Relaxed structures: R-3m Sr3V2O8(01-12) on Pm-3m SrTiO3(110)

1 cell of Sr3V2O8(01-12) on 2 of SrTiO3(110), with [2-1-10] along [1-10]; the film is strained by +4.8% and −1.1% in the plane and −1.5% along its normal. The learned potential PET-MAD placed the film on the substrate, for up to three pairs of terminations. DFT then relaxed up to 6 Å on each side of the interface, with the rest of the substrate held and the rest of the film rigid, and the same atoms of each slab alone.

The interface (82 O, 29 Sr, 14 Ti and 10 V atoms), relaxed in r2SCAN+rVV10:
135
Lattice="0 5.5182 0 -7.804 0 0 0 0 56" pbc="T T F"
O -5.85 4.438 7.545
O -1.948 4.438 7.545
O -7.802 2.602 8.451
O -3.9 2.602 8.451
Sr -7.802 0.075 8.627
Sr -3.901 0.075 8.627
Ti -5.852 3.034 8.574
Ti -1.95 3.034 8.574
O -5.852 1.203 9.864
O -1.95 1.203 9.864
O -5.854 3.964 10.124
O -1.952 3.964 10.124
Ti -5.851 0.065 11.351
Ti -1.949 0.065 11.351
Sr -7.803 2.793 11.397
Sr -3.901 2.793 11.397
O -3.902 5.502 11.359
O 0 5.502 11.359
O -5.853 1.38 12.744
O -1.951 1.38 12.744
O -5.853 4.139 12.744
O -1.951 4.139 12.744
Sr -3.902 0 14.123
Sr 0 0 14.123
Ti -5.853 2.759 14.123
O -3.902 2.759 14.123
Ti -1.951 2.759 14.123
O 0 2.759 14.123
O -5.853 1.38 15.503
O -1.951 1.38 15.503
O -5.853 4.139 15.503
O -1.951 4.139 15.503
Ti -5.853 0 16.883
O -3.902 0 16.883
Ti -1.951 0 16.883
O 0 0 16.883
Sr -3.902 2.759 16.883
Sr 0 2.759 16.883
O -5.853 1.38 18.262
O -1.951 1.38 18.262
O -5.853 4.139 18.262
O -1.951 4.139 18.262
Sr -3.902 0 19.642
Sr 0 0 19.642
Ti -5.853 2.759 19.642
O -3.902 2.759 19.642
Ti -1.951 2.759 19.642
O 0 2.759 19.642
O -5.832 4.142 20.972
O -1.97 4.178 20.961
O -5.83 1.385 21.057
O -1.967 1.428 21.102
O 0 5.493 22.319
Ti -5.901 0 22.414
Ti -1.955 0.044 22.405
Sr -7.774 2.744 22.359
Sr -3.94 2.784 22.359
O -3.891 5.479 22.451
O -1.865 3.953 23.605
O -5.895 3.942 23.65
O -5.907 1.19 23.866
O -1.901 1.136 23.973
Sr -3.976 0.082 25.052
O -3.843 2.657 25.088
Ti -1.951 2.934 25.068
Ti -5.919 2.829 25.183
Sr -7.8 0.015 25.34
O -0.014 2.595 25.268
O -5.827 4.223 26.289
O -2.041 4.204 26.345
O -5.453 1.418 26.717
Sr -4.048 3.472 27.747
O -7.793 0.456 27.879
V -6.197 0.856 28.214
O -2.42 1.997 28.627
Sr -0.448 3.647 28.948
O -5.518 5.081 29.085
O -6.134 2.213 29.264
O -2.624 4.8 29.408
V -2.456 0.915 29.939
O -1.042 1.172 30.846
O -3.793 1.26 30.976
Sr -4.386 3.901 31.044
O -7.182 3.944 31.347
Sr -6.549 1.168 31.647
O -2.174 3.959 32.108
V -0.562 3.952 32.619
O -4.947 2.559 33.216
O -4.917 5.301 33.207
Sr -2.651 1.176 33.415
O -0.401 2.589 33.64
O -0.346 5.33 33.62
V -4.746 3.936 34.223
O -3.209 3.981 34.969
Sr -6.587 1.195 35.191
O -5.988 3.907 35.398
O -1.513 1.206 35.731
Sr -0.913 3.937 35.944
O -4.296 1.164 36.176
V -2.753 1.193 36.91
O -7.108 2.542 37.498
O -7.138 5.319 37.508
Sr -4.842 3.935 37.706
O -2.537 2.57 37.912
O -2.592 5.348 37.931
V -6.937 1.176 38.514
O -5.4 1.222 39.261
Sr -0.975 3.954 39.482
O -0.376 1.148 39.689
O -3.704 3.965 40.022
Sr -3.104 1.178 40.235
O -6.487 3.923 40.467
V -4.944 3.952 41.202
O -1.526 2.559 41.799
O -1.495 5.301 41.79
Sr -7.033 1.176 41.998
O -4.783 2.589 42.222
O -4.728 5.33 42.203
V -1.324 3.936 42.806
O -7.585 3.954 43.51
Sr -3.169 1.206 43.805
O -2.578 3.885 43.981
O -5.933 1.328 44.336
Sr -5.341 3.981 44.469
O -0.887 1.112 44.81
V -7.147 1.221 45.55
O -3.843 5.429 45.951
Sr -1.399 4.139 46.194
O -6.858 5.272 46.374
O -7.006 2.628 46.512
O -3.532 2.67 46.658
V -3.454 1.012 47.248
O -1.932 0.509 47.732
Sr -5.329 3.962 47.806
O -4.607 0.738 48.456

The strained slab of R-3m Sr3V2O8(01-12) alone (40 O, 15 Sr and 10 V atoms), relaxed in r2SCAN+rVV10:
65
Lattice="0 5.5182 0 -7.804 0 0 0 0 34.56" pbc="T T F"
O -5.093 0.732 6.534
Sr -4.356 3.971 7.191
O -7.766 0.523 7.276
V -6.237 1.016 7.748
O -6.149 2.674 8.336
O -2.662 2.638 8.463
O -2.838 5.281 8.634
Sr -0.493 4.142 8.799
O -5.848 5.435 9.046
V -2.542 1.24 9.441
O -1.005 1.134 10.194
Sr -4.354 3.983 10.528
O -3.76 1.381 10.648
O -7.119 3.878 11.009
Sr -6.522 1.214 11.188
O -2.113 4.013 11.498
V -0.564 3.966 12.189
O -4.95 2.574 12.786
O -4.92 5.315 12.777
Sr -2.653 1.19 12.985
O -0.403 2.603 13.21
O -0.348 5.344 13.19
V -4.748 3.95 13.793
O -3.211 3.995 14.539
Sr -6.59 1.209 14.761
O -5.991 3.921 14.968
O -1.515 1.22 15.301
Sr -0.915 3.951 15.514
O -4.298 1.178 15.746
V -2.755 1.207 16.48
O -7.111 2.556 17.069
O -7.141 5.333 17.078
Sr -4.844 3.949 17.276
O -2.539 2.585 17.482
O -2.594 5.362 17.501
V -6.939 1.191 18.084
O -5.402 1.236 18.831
Sr -0.977 3.969 19.052
O -0.378 1.162 19.259
O -3.706 3.98 19.592
Sr -3.106 1.192 19.805
O -6.489 3.938 20.037
V -4.947 3.966 20.772
O -1.528 2.574 21.369
O -1.498 5.315 21.36
Sr -7.035 1.19 21.568
O -4.785 2.603 21.793
O -4.73 5.344 21.773
V -1.327 3.95 22.375
O -7.587 3.969 23.08
Sr -3.172 1.22 23.375
O -2.58 3.899 23.552
O -5.935 1.342 23.906
Sr -5.343 3.995 24.039
O -0.89 1.126 24.38
V -7.149 1.235 25.12
O -3.845 5.444 25.521
Sr -1.401 4.153 25.764
O -6.861 5.286 25.944
O -7.008 2.643 26.082
O -3.535 2.684 26.228
V -3.457 1.026 26.818
O -1.935 0.523 27.302
Sr -5.332 3.976 27.376
O -4.609 0.752 28.026
